Relaxed structures: SrAg5

Hydrostatic pressure was applied to SrAg5. The atoms and the lattice relaxed at each pressure.

SrAg5 (F-43m), relaxed in r2SCAN+D3(BJ)+SOC (our DFT code):
{"group": "F-43m", "cell": {"a": 7.87}, "sites": [["Ag", "4c", 0.25, 0.25, 0.25], ["Ag", "16e", 0.1243, 0.1243, 0.6243], ["Sr", "4a", 0, 0, 0]]}

SrAg5 (F-43m), relaxed in OFR2 (VASP):
{"group": "F-43m", "cell": {"a": 7.859}, "sites": [["Ag", "4c", 0.25, 0.25, 0.25], ["Ag", "16e", 0.1243, 0.1243, 0.6243], ["Sr", "4a", 0, 0, 0]]}

SrAg5 (F-43m), at 0.5 GPa, relaxed in r2SCAN (our DFT code):
{"group": "F-43m", "cell": {"a": 7.922}, "sites": [["Ag", "4c", 0.25, 0.25, 0.25], ["Ag", "16e", 0.1243, 0.1243, 0.6243], ["Sr", "4a", 0, 0, 0]]}

SrAg5 (F-43m), at 0.5 GPa, relaxed in PBEsol (our DFT code):
{"group": "F-43m", "cell": {"a": 7.82}, "sites": [["Ag", "4c", 0.25, 0.25, 0.25], ["Ag", "16e", 0.1243, 0.1243, 0.6243], ["Sr", "4a", 0, 0, 0]]}

SrAg5 (F-43m), at 0.5 GPa, relaxed in r2SCAN+D3(BJ)+SOC (our DFT code):
{"group": "F-43m", "cell": {"a": 7.853}, "sites": [["Ag", "4c", 0.25, 0.25, 0.25], ["Ag", "16e", 0.1243, 0.1243, 0.6243], ["Sr", "4a", 0, 0, 0]]}

SrAg5 (F-43m), at 0.5 GPa, relaxed in OFR2 (VASP):
{"group": "F-43m", "cell": {"a": 7.842}, "sites": [["Ag", "4c", 0.25, 0.25, 0.25], ["Ag", "16e", 0.1243, 0.1243, 0.6243], ["Sr", "4a", 0, 0, 0]]}

SrAg5 (F-43m), at 0.5 GPa, relaxed in HISS (our DFT code):
{"group": "F-43m", "cell": {"a": 8.011}, "sites": [["Ag", "4c", 0.25, 0.25, 0.25], ["Ag", "16e", 0.1243, 0.1243, 0.6243], ["Sr", "4a", 0, 0, 0]]}

SrAg5 (F-43m), at 0.5 GPa, relaxed in HSE06 (our DFT code):
{"group": "F-43m", "cell": {"a": 8.005}, "sites": [["Ag", "4c", 0.25, 0.25, 0.25], ["Ag", "16e", 0.1243, 0.1243, 0.6243], ["Sr", "4a", 0, 0, 0]]}

SrAg5 (F-43m), at 0.5 GPa, relaxed in LDA (SIESTA):
{"group": "F-43m", "cell": {"a": 7.724}, "sites": [["Ag", "4c", 0.25, 0.25, 0.25], ["Ag", "16e", 0.1243, 0.1243, 0.6243], ["Sr", "4a", 0, 0, 0]]}

SrAg5 (F-43m), at 1 GPa, relaxed in r2SCAN (our DFT code):
{"group": "F-43m", "cell": {"a": 7.904}, "sites": [["Ag", "4c", 0.25, 0.25, 0.25], ["Ag", "16e", 0.1243, 0.1243, 0.6243], ["Sr", "4a", 0, 0, 0]]}

SrAg5 (F-43m), at 1 GPa, relaxed in PBEsol (our DFT code):
{"group": "F-43m", "cell": {"a": 7.804}, "sites": [["Ag", "4c", 0.25, 0.25, 0.25], ["Ag", "16e", 0.1243, 0.1243, 0.6243], ["Sr", "4a", 0, 0, 0]]}

SrAg5 (F-43m), at 1 GPa, relaxed in r2SCAN+D3(BJ)+SOC (our DFT code):
{"group": "F-43m", "cell": {"a": 7.837}, "sites": [["Ag", "4c", 0.25, 0.25, 0.25], ["Ag", "16e", 0.1243, 0.1243, 0.6243], ["Sr", "4a", 0, 0, 0]]}

SrAg5 (F-43m), at 1 GPa, relaxed in OFR2 (VASP):
{"group": "F-43m", "cell": {"a": 7.825}, "sites": [["Ag", "4c", 0.25, 0.25, 0.25], ["Ag", "16e", 0.1243, 0.1243, 0.6243], ["Sr", "4a", 0, 0, 0]]}

SrAg5 (F-43m), at 1 GPa, relaxed in HISS (our DFT code):
{"group": "F-43m", "cell": {"a": 7.99}, "sites": [["Ag", "4c", 0.25, 0.25, 0.25], ["Ag", "16e", 0.1243, 0.1243, 0.6243], ["Sr", "4a", 0, 0, 0]]}

SrAg5 (F-43m), at 1 GPa, relaxed in HSE06 (our DFT code):
{"group": "F-43m", "cell": {"a": 7.984}, "sites": [["Ag", "4c", 0.25, 0.25, 0.25], ["Ag", "16e", 0.1243, 0.1243, 0.6243], ["Sr", "4a", 0, 0, 0]]}

SrAg5 (F-43m), at 1 GPa, relaxed in LDA (SIESTA):
{"group": "F-43m", "cell": {"a": 7.711}, "sites": [["Ag", "4c", 0.25, 0.25, 0.25], ["Ag", "16e", 0.1244, 0.1244, 0.6244], ["Sr", "4a", 0, 0, 0]]}

SrAg5 (F-43m), at 1.5 GPa, relaxed in r2SCAN (our DFT code):
{"group": "F-43m", "cell": {"a": 7.887}, "sites": [["Ag", "4c", 0.25, 0.25, 0.25], ["Ag", "16e", 0.1243, 0.1243, 0.6243], ["Sr", "4a", 0, 0, 0]]}

SrAg5 (F-43m), at 1.5 GPa, relaxed in PBEsol (our DFT code):
{"group": "F-43m", "cell": {"a": 7.788}, "sites": [["Ag", "4c", 0.25, 0.25, 0.25], ["Ag", "16e", 0.1243, 0.1243, 0.6243], ["Sr", "4a", 0, 0, 0]]}

SrAg5 (F-43m), at 1.5 GPa, relaxed in r2SCAN+D3(BJ)+SOC (our DFT code):
{"group": "F-43m", "cell": {"a": 7.821}, "sites": [["Ag", "4c", 0.25, 0.25, 0.25], ["Ag", "16e", 0.1243, 0.1243, 0.6243], ["Sr", "4a", 0, 0, 0]]}

SrAg5 (F-43m), at 1.5 GPa, relaxed in OFR2 (VASP):
{"group": "F-43m", "cell": {"a": 7.809}, "sites": [["Ag", "4c", 0.25, 0.25, 0.25], ["Ag", "16e", 0.1243, 0.1243, 0.6243], ["Sr", "4a", 0, 0, 0]]}

SrAg5 (F-43m), at 1.5 GPa, relaxed in HISS (our DFT code):
{"group": "F-43m", "cell": {"a": 7.97}, "sites": [["Ag", "4c", 0.25, 0.25, 0.25], ["Ag", "16e", 0.1243, 0.1243, 0.6243], ["Sr", "4a", 0, 0, 0]]}

SrAg5 (F-43m), at 1.5 GPa, relaxed in HSE06 (our DFT code):
{"group": "F-43m", "cell": {"a": 7.963}, "sites": [["Ag", "4c", 0.25, 0.25, 0.25], ["Ag", "16e", 0.1243, 0.1243, 0.6243], ["Sr", "4a", 0, 0, 0]]}

SrAg5 (F-43m), at 1.5 GPa, relaxed in LDA (SIESTA):
{"group": "F-43m", "cell": {"a": 7.697}, "sites": [["Ag", "4c", 0.25, 0.25, 0.25], ["Ag", "16e", 0.1243, 0.1243, 0.6243], ["Sr", "4a", 0, 0, 0]]}

SrAg5 (F-43m), at 2 GPa, relaxed in r2SCAN (our DFT code):
{"group": "F-43m", "cell": {"a": 7.87}, "sites": [["Ag", "4c", 0.25, 0.25, 0.25], ["Ag", "16e", 0.1243, 0.1243, 0.6243], ["Sr", "4a", 0, 0, 0]]}

SrAg5 (F-43m), at 2 GPa, relaxed in PBEsol (our DFT code):
{"group": "F-43m", "cell": {"a": 7.773}, "sites": [["Ag", "4c", 0.25, 0.25, 0.25], ["Ag", "16e", 0.1243, 0.1243, 0.6243], ["Sr", "4a", 0, 0, 0]]}

SrAg5 (F-43m), at 2 GPa, relaxed in r2SCAN+D3(BJ)+SOC (our DFT code):
{"group": "F-43m", "cell": {"a": 7.806}, "sites": [["Ag", "4c", 0.25, 0.25, 0.25], ["Ag", "16e", 0.1243, 0.1243, 0.6243], ["Sr", "4a", 0, 0, 0]]}

SrAg5 (F-43m), at 2 GPa, relaxed in OFR2 (VASP):
{"group": "F-43m", "cell": {"a": 7.793}, "sites": [["Ag", "4c", 0.25, 0.25, 0.25], ["Ag", "16e", 0.1243, 0.1243, 0.6243], ["Sr", "4a", 0, 0, 0]]}

SrAg5 (F-43m), at 2 GPa, relaxed in HISS (our DFT code):
{"group": "F-43m", "cell": {"a": 7.95}, "sites": [["Ag", "4c", 0.25, 0.25, 0.25], ["Ag", "16e", 0.1243, 0.1243, 0.6243], ["Sr", "4a", 0, 0, 0]]}

SrAg5 (F-43m), at 2 GPa, relaxed in HSE06 (our DFT code):
{"group": "F-43m", "cell": {"a": 7.944}, "sites": [["Ag", "4c", 0.25, 0.25, 0.25], ["Ag", "16e", 0.1243, 0.1243, 0.6243], ["Sr", "4a", 0, 0, 0]]}

SrAg5 (F-43m), at 2 GPa, relaxed in LDA (SIESTA):
{"group": "F-43m", "cell": {"a": 7.683}, "sites": [["Ag", "4c", 0.25, 0.25, 0.25], ["Ag", "16e", 0.1243, 0.1243, 0.6243], ["Sr", "4a", 0, 0, 0]]}
